Relaxed structures: amorphous Al54Si28B18 oxynitride with 19% N

A learned potential made each cell by melting and quenching, and DFT then relaxed it at 0 K.

A cell of the glass, with its volume free (Al22B7N11O49Si11), relaxed in r2SCAN+rVV10:
100
Lattice="10.5965 0 0 0 10.5965 0 0 0 10.5965" pbc="T T T"
Al 4.612 1.481 0.015
O 0.93 3.452 0.002
O 6.389 1.348 0.085
O 7.528 6.424 0.086
B 6.825 0.051 0.183
O 5.388 7.561 0.15
O 7.704 4.039 0.353
Al 4.434 9.006 0.386
B 8.222 5.277 0.516
Al 0.065 2.144 0.71
B 4.401 4.71 0.742
Si 10.154 7.12 1.037
O 6.199 9.679 0.959
O 0.975 0.733 1.08
Al 6.943 7.946 1.084
N 9.427 5.566 1.275
O 8.871 8.166 1.473
O 3.858 1.327 1.563
O 3.23 9.249 1.624
N 3.597 4.396 1.686
Al 2.319 0.474 2.124
O 0.648 7.528 2.207
N 9.811 2.795 2.315
Al 3.723 2.828 2.561
Si 9.517 4.519 2.61
Al 2.205 8.354 2.692
B 8.437 2.699 2.887
N 6.85 7.675 2.903
O 2.182 2.11 3.139
O 7.77 1.497 3.194
Si 8.487 8.018 3.189
O 5.366 2.899 3.282
N 8.006 4.003 3.313
O 0.301 4.765 3.488
O 1.773 9.864 3.503
O 2.509 6.873 3.566
Al 0.512 6.517 3.745
Al 0.603 2.649 3.757
O 9.349 6.826 3.821
O 8.83 9.396 3.892
Al 6.305 4.244 4.023
Al 8.801 0.436 4.274
O 10.427 1.026 4.296
Al 6.267 1.672 4.302
O 5.502 5.721 4.295
Si 5.99 7.255 4.282
O 5.027 0.523 4.574
O 4.683 8.213 4.664
Al 1.109 0.003 4.966
Al 2.64 6.557 5.258
O 0.978 2.922 5.412
O 0.92 7.136 5.352
O 6.196 3.117 5.517
O 7.611 0.887 5.561
O 6.913 7.537 5.595
O 2.56 0.604 5.719
Si 4.124 0.383 5.866
N 2.668 4.967 6.027
B 4.398 8.351 6.009
O 0.305 9.713 6.279
O 9.034 2.889 6.382
Si 1.381 4.017 6.455
O 8.028 5.314 6.472
O 3.8 7.218 6.591
Al 10.569 7.929 6.56
O 4.435 9.55 6.636
O 4.471 1.677 6.938
Si 8.103 1.676 6.932
O 0.064 4.905 6.896
Si 7.626 6.853 6.884
Si 5.688 2.953 7.072
Si 9.154 4.339 7.14
O 8.994 7.646 7.153
Al 3.663 5.532 7.398
O 8.952 0.599 7.775
N 4.925 4.267 7.775
O 1.85 3.178 7.864
O 1.152 8.045 7.871
N 6.946 2.325 8.011
Al 0.902 9.831 7.995
Al 2.995 1.817 8.055
O 6.542 6.844 8.092
N 2.377 0.163 8.431
O 8.909 4.168 8.702
O 2.575 5.663 8.933
B 4.676 3.914 9.165
B 3.153 9.94 9.228
Al 1.787 7.275 9.28
Si 9.158 0.263 9.354
O 10.429 9.939 9.354
N 3.819 2.758 9.507
Al 7.956 2.982 9.577
Al 2.144 3.931 9.555
O 3.035 8.573 9.632
Al 6.076 6.339 9.664
O 4.301 10.448 9.891
O 7.876 10.142 10.048
O 9.244 1.737 10.129
N 5.08 4.874 10.14
O 0.402 7.163 10.301

A cell of the glass, with its volume free (Al22B8N12O49Si11), relaxed in r2SCAN+rVV10:
102
Lattice="10.4858 0 0 0 10.4858 0 0 0 10.4858" pbc="T T T"
Al 4.28 9.119 0.047
O 7.469 4.913 0.065
N 9.188 7.069 0.141
O 4.088 0.365 0.409
B 4.234 4.956 0.474
O 10.1 0.378 0.587
N 2.966 5.492 1.016
O 6.548 7.226 1.122
N 0.994 7.375 1.201
Al 4.809 1.698 1.265
O 3.682 8.089 1.256
Al 6.666 5.495 1.441
O 7.531 9.391 1.43
Si 7.522 0.551 1.518
N 0.41 2.789 1.487
O 5.126 4.693 1.494
O 3.54 2.68 1.741
Si 9.993 6.74 1.676
Si 2.546 7.056 1.77
Si 10.289 1.264 1.965
O 6.173 1.151 2.142
O 10.145 5.241 2.398
O 8.733 1.114 2.459
Al 3.506 4.207 2.496
Al 7.243 7.81 2.648
O 0.853 0.307 2.799
Si 0.461 3.855 2.836
O 9.027 7.565 2.762
O 6.835 5.966 3.187
O 1.965 4.338 3.428
O 2.564 6.918 3.388
N 0.018 2.829 4.144
O 4.33 4.532 4.097
O 0.459 8.473 4.236
O 7.336 8.696 4.199
Si 1.031 9.973 4.152
Al 9.189 8.03 4.523
O 2.609 9.595 4.508
Al 6.065 5.168 4.552
O 5.146 10.085 4.579
N 3.205 1.753 4.69
Al 2.072 7.676 4.946
Al 2.666 5.176 5.005
O 6.4 3.517 5.064
Si 3.733 0.233 5.176
Al 1.41 2.011 5.152
O 0.382 0.401 5.33
Al 4.444 3.045 5.313
B 9.716 3.157 5.305
O 9.136 6.534 5.304
Si 6.564 9.72 5.26
O 7.468 0.571 5.526
B 10.111 5.646 5.534
O 3.542 6.683 5.582
N 1.056 6.003 5.71
O 9.599 4.402 5.752
O 5.823 6.18 5.936
O 9.1 9.004 6.014
O 8.972 2.225 6.063
Al 7.108 2.299 6.163
Al 9.24 0.398 6.273
O 3.253 4.045 6.335
B 4.688 6.775 6.378
O 5.328 2.017 6.523
O 1.941 8.347 6.686
O 6.5 9.083 6.737
O 1.129 2.4 6.797
N 3.829 0.079 6.874
Al 1.088 6.952 7.312
B 4.698 1.152 7.502
Al 3.349 8.932 7.537
Al 2.376 3.157 7.638
N 4.616 7.552 7.594
Si 8.909 8.648 7.647
O 10.124 7.618 8.038
O 8.986 10.257 7.974
Si 6.081 8.241 8.08
O 7.438 2.647 8.151
O 8.748 4.728 8.244
O 5.768 0.66 8.389
N 3.752 2.18 8.507
N 7.667 7.69 8.533
B 8.66 3.433 8.588
O 1.639 6.588 8.977
O 1.543 3.827 9.151
O 3.175 9.428 9.192
Si 6.679 1.654 9.263
O 9.491 2.709 9.322
Al 3.061 0.7 9.446
B 4.472 3.141 9.366
Al 8.31 5.926 9.41
N 4.147 4.501 9.603
O 0.641 9.346 9.584
O 1.365 1.13 9.738
Al 2.414 5.223 9.736
O 5.823 8.815 9.669
Al 0.391 7.672 9.917
B 0.499 0.044 10.107
O 5.552 2.555 10.146
Al 0.521 2.729 10.115
O 7.553 0.975 10.409
Al 7.486 8.238 10.467

A cell of the glass, with its volume free (Al21B7N12O48Si12), relaxed in r2SCAN+rVV10:
100
Lattice="10.421 0 0 0 10.421 0 0 0 10.421" pbc="T T T"
N 2.512 5.953 0.121
N 8.485 3.424 0.295
Si 3.578 7.292 0.343
O 2.708 8.7 0.28
O 8.433 10.222 0.488
O 1.864 0.532 0.591
B 9.38 9.067 0.557
Al 8.327 1.627 0.832
O 0.916 3.395 0.849
O 6.335 9.065 0.871
O 4.461 2.292 1.027
B 7.047 10.193 1.044
B 2.377 9.787 1.052
Al 1.463 5.125 1.371
O 10.336 9.121 1.498
N 6.77 1.019 1.636
Al 1.039 1.714 1.562
O 4.612 7.247 1.653
O 10.149 5.4 1.775
O 9.697 1.896 1.966
Al 9.471 3.732 1.951
O 7.3 6.881 1.993
Si 6.067 7.899 1.991
Si 5.403 1.861 2.267
O 2.472 9.525 2.427
Al 8.811 6.3 2.558
O 2.065 6.923 2.719
Al 0.942 8.343 2.723
O 2.273 4.475 2.897
O 8.256 4.582 3.053
O 1.775 1.661 3.185
O 6.071 3.153 3.156
O 4.492 1.207 3.441
O 6.133 8.739 3.38
N 9.846 7.363 3.605
Si 2.731 5.851 3.726
Al 2.252 0.093 3.907
Al 1.953 3.145 4.102
O 0.227 3.616 4.113
Si 7.203 3.825 4.064
O 0.784 9.535 4.129
O 4.191 5.462 4.202
Al 9.656 8.938 4.571
Si 6.698 9.242 4.789
O 8.245 2.872 4.919
N 8.221 9.955 4.966
O 1.746 5.952 5.141
Al 0.006 6.47 5.111
Al 4.424 1.397 5.204
O 6.595 4.847 5.215
Si 9.615 3.637 5.327
Al 4.769 4.249 5.376
N 3.135 3.035 5.504
O 5.54 10.172 5.458
N 3.028 0.137 5.58
O 9.211 5.234 5.634
O 3.848 7.615 5.667
O 6.813 7.81 5.681
O 5.59 2.609 5.944
O 10.022 7.928 6.064
Al 4.175 9.21 6.165
Al 3.018 6.373 6.498
Si 8.498 0.081 6.587
O 10.005 0.733 6.625
O 10.302 3.258 6.707
Al 7.672 5.418 6.736
O 4.009 4.914 6.877
B 6.219 7.611 6.883
B 9.154 7.99 7.132
O 7.444 1.046 7.212
Al 2.244 0.076 7.259
Si 3.113 3.399 7.271
Si 0.205 1.916 7.546
Al 6.497 2.431 7.509
O 6.29 6.376 7.463
O 5.598 8.653 7.52
O 8.576 9.139 7.525
O 1.825 1.75 7.565
O 8.779 6.769 7.646
O 7.497 3.981 7.819
O 1.075 9.284 7.845
N 2.035 6.947 7.933
B 2.085 8.395 8.049
N 3.395 9.169 7.996
O 4.196 2.566 8.209
O 2.083 4.225 8.252
B 4.543 8.455 8.483
O 10.102 2.073 9.036
Si 1.696 5.678 9.019
O 6.536 2.325 9.338
Al 5.889 6.13 9.273
N 0.079 5.332 9.39
Al 9.153 6.511 9.398
N 4.689 7.476 9.461
Si 7.177 4.01 9.67
O 7.626 5.741 9.716
Al 10.163 3.625 9.827
Al 4.858 2.884 9.856
N 5.551 4.529 9.938
O 9.168 8.041 10.163

A cell of the glass, with its volume free (Al22B7N11O49Si11), relaxed in r2SCAN+rVV10:
100
Lattice="10.4953 0 0 0 10.4953 0 0 0 10.4953" pbc="T T T"
Al 2.529 1.143 0.037
N 1.791 9.968 0.015
O 1.485 2.915 0.306
O 4.722 9.546 0.306
O 7.271 3.622 0.596
O 8.081 9.298 0.888
Si 7.823 2.069 0.972
Al 3.121 3.328 1.05
O 10.302 7.888 1.298
O 6.539 1.203 1.386
N 3.603 1.579 1.477
O 5.37 5.936 1.51
Al 1.002 9.266 1.521
Al 5.059 0.339 1.592
N 7.894 6.269 1.843
B 0.765 7.003 1.82
O 0.674 5.689 1.939
B 6.45 6.605 1.934
Al 8.555 8.079 1.987
O 8.867 2.357 2.21
O 1.862 7.784 2.252
O 6.408 7.859 2.533
O 2.955 3.854 2.712
B 8.247 5.349 2.728
O 0.671 10.486 2.676
O 4.877 9.815 2.998
Al 3.437 2.119 3.239
Al 1.58 4.902 3.192
Si 9.392 3.054 3.548
B 1.689 0.058 3.573
O 0.499 3.587 3.582
Si 5.379 8.478 3.65
O 8.933 8.609 3.567
N 8.492 4.513 3.746
O 4.278 7.193 3.907
O 2.028 1.384 4.016
O 4.863 1.777 4.044
O 2.452 9.569 3.995
Al 2.42 7.806 4.119
O 1.798 6.07 4.414
B 4.829 6.012 4.687
O 7.312 0.777 4.784
N 9.686 2.059 4.893
Al 0.959 2.453 4.907
N 6.256 6.076 4.92
O 4.067 5.006 5.124
Si 9.419 8.535 5.081
Si 5.942 1.608 5.192
Al 7.368 4.661 5.234
O 0.401 7.958 5.216
O 6.002 8.682 5.157
O 6.587 3.133 5.376
Si 8.685 0.932 5.649
O 9.401 10 5.83
Si 6.755 7.403 5.855
O 8.351 7.587 5.898
O 2.78 7.867 5.869
O 2.105 2.972 6.12
Al 1.297 6.643 6.087
Al 3.252 4.423 6.566
N 5.641 1.375 6.806
O 0.026 5.698 6.804
O 2.806 0.299 6.911
O 7.956 4.4 6.891
Al 2.935 9.014 7.104
O 8.444 1.63 7.174
Al 6.874 2.757 7.198
O 2.505 5.831 7.283
O 6.351 7.063 7.407
Al 2.09 1.801 7.616
Al 4.42 0.624 7.81
O 4.341 3.806 7.796
Al 9.304 5.102 7.791
O 0.58 1.05 8.308
N 4.386 9.296 8.348
N 1.749 8.364 8.406
O 2.067 3.503 8.465
Al 9.448 1.827 8.659
Si 6.967 6.549 8.814
Al 2.035 6.571 8.793
O 6.881 3.002 8.894
B 3.639 3.269 8.859
O 9.974 3.591 8.853
O 8.507 6.224 8.884
Al 0.663 9.748 8.945
N 3.504 1.748 9.029
O 9.481 9.492 9.12
O 6.907 10.051 9.181
O 6.204 5.205 9.519
Si 5.647 9.12 9.477
Si 0.953 3.931 9.565
B 6.807 3.9 9.845
O 1.044 5.504 9.769
O 6.201 7.595 9.834
Al 3.136 8.803 9.773
O 3.446 6.967 9.931
Si 8.324 10.127 10.045
N 8.72 1.284 10.239
O 3.873 4.159 10.206
Al 4.696 5.793 10.414

A cell of the glass, with its volume free (Al22B7N11O49Si11), relaxed in r2SCAN+rVV10:
100
Lattice="10.663 0 0 0 10.663 0 0 0 10.663" pbc="T T T"
O 8.84 8.055 0.006
O 0.737 2.312 0.097
O 5.448 3.254 0.118
O 1.558 4.758 0.096
Si 5.646 4.881 0.076
O 4.137 5.538 0.111
O 4.377 10.115 0.305
Si 3.133 0.474 0.586
Si 7.388 8.464 0.56
O 7.179 10.048 0.706
Si 1.454 8.68 0.966
N 2.344 7.247 1.169
N 3.291 2.049 1.261
O 6.531 5.249 1.342
O 8.827 1.715 1.399
Al 1.764 3.226 1.393
N 1.984 10.247 1.419
Si 4.808 2.691 1.52
Al 7.414 0.679 1.77
O 9.595 4.264 2.02
O 7.029 7.745 1.953
O 5.97 1.674 2.143
O 0.406 8.746 2.297
Al 9.773 2.643 2.58
O 4.768 3.897 2.628
B 9.469 5.477 2.618
Al 1.679 6.282 2.637
N 10.501 6.474 2.589
O 2.2 4.557 2.654
O 0.857 2.506 2.781
B 10.176 7.822 2.853
Al 6.473 4.773 3.028
Al 1.239 10.141 3.176
N 8.202 5.703 3.42
Si 7.754 7.364 3.388
O 7.54 0.357 3.524
N 9.081 8.378 3.564
O 10.428 0.243 3.839
Al 3.753 4.911 3.812
O 2.909 6.546 3.926
Al 6.435 1.775 3.975
O 7.051 3.433 4.041
O 9.189 2.49 4.202
Al 8.9 10.053 4.185
Al 1.325 3.494 4.287
O 5.421 5.433 4.41
O 2.107 9.299 4.378
O 6.728 7.765 4.541
Al 8.843 4.256 4.665
O 10.628 4.476 4.766
O 3.035 3.653 4.913
O 5.141 1.519 5.028
Al 2.987 7.977 5.045
Al 10.021 1.411 5.276
O 1.09 1.937 5.432
O 4.535 8.571 5.639
O 8.997 0.007 5.883
Al 4.146 2.622 5.895
Si 6.009 8.095 5.928
Al 6.24 5.063 5.962
O 8.056 4.755 6.239
O 2.485 7.159 6.523
B 1.582 1.593 6.659
O 9.569 2.517 6.735
O 2.973 1.402 6.815
N 5.281 3.795 6.803
O 6.935 9.009 6.843
O 6.054 6.659 6.863
Al 8.261 9.966 7.369
Al 8.928 4.013 7.625
N 0.767 1.346 7.812
B 5.906 3.035 7.753
B 10.127 1.901 7.867
Al 3.22 0.084 8.05
Si 2.694 7.62 8.018
O 5.246 1.901 8.233
O 7.29 3.101 8.218
O 2.445 9.225 8.165
N 7.3 0.613 8.334
B 5.889 0.699 8.285
O 9.451 9.136 8.311
O 4.968 10.301 8.331
O 1.98 3.67 8.495
O 10.244 4.849 8.492
B 7.911 1.864 8.571
Al 5.861 6.842 8.631
O 4.28 7.682 8.739
N 9.271 2.082 9.002
Si 1.123 4.938 9.008
N 2.035 6.403 9.043
Al 1.644 2.15 9.242
O 6.298 5.365 9.344
O 2.803 0.882 9.605
Al 4.907 9.127 9.686
O 6.337 8.096 9.947
Si 9.869 9.058 9.852
O 0.685 8.497 10.213
Al 9.844 1.471 10.626
Si 2.628 6.103 10.642
O 9.861 10.463 10.591

A cell of the glass, with its volume free (Al20B7N11O46Si11), relaxed in r2SCAN+rVV10:
95
Lattice="10.2556 0 0 0 10.2556 0 0 0 10.2556" pbc="T T T"
Al 9.651 10.159 0.024
O 0.559 6.674 0.108
Al 7.497 8.793 0.146
N 5.814 2.281 0.166
O 7.503 5.516 0.297
O 2.37 0.689 0.447
O 3.931 3.9 0.725
O 3.407 7.001 0.667
Si 4.478 8.286 0.681
O 9.948 1.304 1.016
Al 1.336 2.156 0.992
Al 9.159 2.965 1.024
O 9.011 8.8 1.054
O 6.125 8.133 1.16
N 0.501 3.702 1.4
Al 1.653 7.099 1.386
Si 7.103 5.184 1.794
O 1.225 8.751 1.8
Al 6.315 2.258 1.914
B 4.663 4.112 1.925
O 5.431 5.217 1.928
O 3.909 9.132 1.974
Al 2.328 10.099 2.124
N 7.717 3.581 2.239
O 1.816 5.796 2.487
O 6.731 0.815 2.607
O 2.028 1.573 2.636
Si 0.915 4.487 2.799
Al 9.844 8.758 2.832
O 4.936 3.127 2.887
O 7.45 6.317 2.87
Al 6.878 7.913 2.884
O 8.162 8.923 3.448
N 9.71 4.821 3.715
O 0.082 7.417 3.837
Al 4.081 8.728 3.774
O 0.176 10.109 3.784
B 1.859 2.186 3.91
Si 8.392 3.771 3.88
O 5.792 8.849 3.926
N 1.88 3.593 3.957
O 2.686 9.687 3.989
Al 7.09 10.187 4.005
O 3.771 7.182 4.367
O 8.752 2.389 4.579
Al 5.184 3.578 4.768
O 6.957 4.296 4.794
Si 10.106 6.138 4.753
Si 1.337 10.114 4.868
B 4.399 6.237 5.037
O 1.711 1.443 5.058
N 4.017 4.908 5.118
Si 2.343 4.456 5.397
O 6.885 0.603 5.532
O 1.252 5.689 5.547
O 8.836 6.235 5.741
O 5.691 6.634 5.748
Al 7.269 5.639 6.008
N 4.896 2.349 6.108
O 1.263 9.232 6.245
Al 8.99 2.031 6.281
B 5.788 7.917 6.413
O 9.532 0.452 6.548
Si 6.288 1.543 6.671
O 7.125 8.145 6.676
O 4.75 8.664 6.748
N 2.417 3.552 6.834
O 9.92 3.264 7.124
Si 3.642 2.493 7.305
Si 0.079 9.596 7.341
N 7.518 2.427 7.402
O 7.411 5.19 7.728
B 7.979 8.127 7.733
O 9.286 8.371 7.675
N 3.165 0.902 7.908
O 5.903 0.636 8.017
Al 4.472 9.864 8.029
Al 1.106 3.751 8.097
Al 8.596 3.85 8.211
O 4.225 3.247 8.733
O 10.053 4.887 8.869
N 0.635 10.046 8.885
O 7.389 7.729 8.968
Si 1.945 0.856 9.073
Al 7.114 1.652 9.145
O 5.032 6.015 9.12
Al 6.717 6.029 9.109
O 2.022 5.144 9.202
O 1.408 2.424 9.327
B 0.722 5.632 9.565
O 4.509 9.055 9.568
O 7.91 0.114 9.708
O 8.377 2.904 9.726
Al 3.616 5.455 9.864
B 4.73 2.984 9.961
